Relaxed crystal structures

CoTi2O5 (Cmcm), relaxed in r2SCAN:
{"group": "Cmcm", "cell": {"a": 3.72, "b": 9.699, "c": 10.069}, "sites": [["Ti", "8f", 0, 0.1338, 0.0677], ["Co", "4c", 0, 0.8092, 0.25], ["O", "4c", 0, 0.2162, 0.25], ["O", "8f", 0, 0.0469, 0.6126], ["O", "8f", 0, 0.3143, 0.5605]]}

TiV2O5 (C2/c), relaxed in r2SCAN:
{"group": "C2/c", "cell": {"a": 10.132, "b": 5.048, "c": 7.01, "beta": 112.25}, "sites": [["V", "8f", 0.1294, 0.4974, 0.72], ["Ti", "4a", 0, 0, 0], ["O", "4e", 0, 0.1839, 0.25], ["O", "8f", 0.0787, 0.3393, 0.9438], ["O", "8f", 0.1891, 0.8555, 0.1588]]}

Sc2TcO5 (Cmcm), relaxed in r2SCAN:
{"group": "Cmcm", "cell": {"a": 3.945, "b": 10.266, "c": 10.198}, "sites": [["Sc", "8f", 0, 0.1405, 0.0642], ["Tc", "4c", 0, 0.8172, 0.25], ["O", "4c", 0, 0.2642, 0.25], ["O", "8f", 0, 0.0484, 0.6162], ["O", "8f", 0, 0.3024, 0.5831]]}

Sc2TcO5 (C2/c), relaxed in r2SCAN:
{"group": "C2/c", "cell": {"a": 10.854, "b": 5.191, "c": 7.25, "beta": 112.58}, "sites": [["Sc", "8f", 0.1357, 0.4978, 0.7356], ["Tc", "4a", 0, 0, 0], ["O", "4e", 0, 0.1849, 0.25], ["O", "8f", 0.0768, 0.3335, 0.9509], ["O", "8f", 0.1811, 0.8489, 0.1491]]}

Sr2OsO5 (C2/c), relaxed in r2SCAN:
{"group": "C2/c", "cell": {"a": 12.375, "b": 5.727, "c": 7.423, "beta": 123.14}, "sites": [["Sr", "8f", 0.1596, 0.508, 0.4896], ["Os", "4a", 0, 0, 0], ["O", "4e", 0, 0.15, 0.25], ["O", "8f", 0.0523, 0.709, 0.1335], ["O", "8f", 0.1759, 0.0861, 0.1209]]}

Sc2TcO5 (P1), relaxed in r2SCAN:
{"group": "P1", "cell": {"a": 5.96, "b": 5.267, "c": 7.316, "alpha": 89.25, "beta": 109.51, "gamma": 117.2}, "sites": [["Tc", "1a", 0.25, 0.623, 0.715], ["Tc", "1a", 0.0189, 0.01, 0.4974], ["Sc", "1a", 0.7343, 0.3571, 0.7749], ["Sc", "1a", 0.7419, 0.3704, 0.2651], ["Sc", "1a", 0.2883, 0.6439, 0.2233], ["Sc", "1a", 0.0081, -0.002, 0.0013], ["O", "1a", 0.017, 0.2044, 0.2567], ["O", "1a", 0.0196, 0.8087, 0.7409], ["O", "1a", 0.1747, 0.4256, 0.9416], ["O", "1a", 0.8672, 0.2666, 0.5565], ["O", "1a", 0.8569, 0.5764, 0.0484], ["O", "1a", 0.1834, 0.7649, 0.4519], ["O", "1a", 0.381, 0.0371, 0.1556], ["O", "1a", 0.6584, 0.6774, 0.3498], ["O", "1a", 0.6158, 0.9522, 0.8395], ["O", "1a", 0.3799, 0.3618, 0.6499]]}

Bi2TcO5 (C2/m), relaxed in r2SCAN:
{"group": "I2/m", "cell": {"a": 8.93, "b": 5.727, "c": 9.222, "beta": 91.3}, "sites": [["Bi", "4i", 0.3353, 0, 0.8706], ["Bi", "4i", 0.4157, 0.5, 0.1821], ["Tc", "4g", 0, 0.2805, 0], ["O", "4i", 0.1336, 0, 0.0571], ["O", "4i", 0.1621, 0.5, 0.0532], ["O", "8j", 0.9246, 0.249, 0.2061], ["O", "4h", 0.5, 0.2482, 0]]}

Bi2TcO5 (C2/m), relaxed in HSE06:
{"group": "I2/m", "cell": {"a": 9.04, "b": 5.755, "c": 9.157, "beta": 91.31}, "sites": [["Bi", "4i", 0.3433, 0, 0.871], ["Bi", "4i", 0.4159, 0.5, 0.186], ["Tc", "4g", 0, 0.2771, 0], ["O", "4i", 0.1324, 0, 0.0586], ["O", "4i", 0.1566, 0.5, 0.0518], ["O", "8j", 0.93, 0.2493, 0.2084], ["O", "4h", 0.5, 0.2423, 0]]}

TcSb2O5 (C2/m), relaxed in r2SCAN:
{"group": "I2/m", "cell": {"a": 10.171, "b": 5.612, "c": 9.087, "beta": 90.88}, "sites": [["Sb", "4i", 0.3849, 0, 0.8706], ["Sb", "4i", 0.4085, 0.5, 0.2111], ["Tc", "4g", 0, 0.2866, 0], ["O", "4i", 0.1188, 0, 0.0621], ["O", "4i", 0.1462, 0.5, 0.0331], ["O", "8j", 0.9644, 0.2574, 0.2204], ["O", "4h", 0.5, 0.225, 0]]}

Y2TcO5 (C2/m), relaxed in r2SCAN:
{"group": "I2/m", "cell": {"a": 8.316, "b": 5.697, "c": 8.952, "beta": 94.88}, "sites": [["Y", "4i", 0.3232, 0, 0.8709], ["Y", "4i", 0.427, 0.5, 0.1753], ["Tc", "4g", 0, 0.2799, 0], ["O", "4i", 0.1463, 0, 0.0743], ["O", "4i", 0.1666, 0.5, 0.0903], ["O", "8j", 0.8982, 0.2475, 0.1933], ["O", "4h", 0.5, 0.2511, 0]]}

Sc2TcO5 (C2/m), relaxed in r2SCAN:
{"group": "I2/m", "cell": {"a": 7.819, "b": 5.493, "c": 8.596, "beta": 96.51}, "sites": [["Sc", "4i", 0.3274, 0, 0.869], ["Sc", "4i", 0.4372, 0.5, 0.1706], ["Tc", "4g", 0, 0.2789, 0], ["O", "4i", 0.1572, 0, 0.0799], ["O", "4i", 0.1813, 0.5, 0.0954], ["O", "8j", 0.8947, 0.2449, 0.1989], ["O", "4h", 0.5, 0.2502, 0]]}

Sc2TcO5 (C2/m), relaxed in r2SCAN:
{"group": "I2/m", "cell": {"a": 7.611, "b": 5.733, "c": 8.67, "beta": 97.99}, "sites": [["Sc", "4i", 0.3342, 0, 0.8599], ["Sc", "4i", 0.4317, 0.5, 0.1632], ["Tc", "4g", 0, 0.2515, 0], ["O", "4i", 0.1708, 0, 0.084], ["O", "4i", 0.1697, 0.5, 0.0831], ["O", "8j", 0.8977, 0.2358, 0.1997], ["O", "4h", 0.5, 0.2512, 0]]}

Sc2TcO5 (C2/m), relaxed in HSE06:
{"group": "I2/m", "cell": {"a": 7.792, "b": 5.501, "c": 8.579, "beta": 96.63}, "sites": [["Sc", "4i", 0.328, 0, 0.8675], ["Sc", "4i", 0.4366, 0.5, 0.1698], ["Tc", "4g", 0, 0.2764, 0], ["O", "4i", 0.1566, 0, 0.08], ["O", "4i", 0.1796, 0.5, 0.0936], ["O", "8j", 0.8955, 0.2439, 0.1988], ["O", "4h", 0.5, 0.2502, 0]]}

Lu2TcO5 (C2/m), relaxed in r2SCAN:
{"group": "I2/m", "cell": {"a": 8.132, "b": 5.671, "c": 8.818, "beta": 95.36}, "sites": [["Lu", "4i", 0.3251, 0, 0.8693], ["Lu", "4i", 0.4297, 0.5, 0.1734], ["Tc", "4g", 0, 0.2768, 0], ["O", "4i", 0.1516, 0, 0.0768], ["O", "4i", 0.1696, 0.5, 0.0915], ["O", "8j", 0.897, 0.246, 0.1956], ["O", "4h", 0.5, 0.2511, 0]]}

VSb2O5 (C2/c), relaxed in r2SCAN:
{"group": "C2/c", "cell": {"a": 18.066, "b": 4.891, "c": 5.5, "beta": 84.65}, "sites": [["Sb", "8f", 0.1611, 0.2817, 0.8483], ["V", "4e", 0, 0.3717, 0.25], ["O", "4e", 0, 0.0457, 0.25], ["O", "8f", 0.0709, 0.5009, 0.9762], ["O", "8f", 0.2056, 0.5902, 0.6475]]}
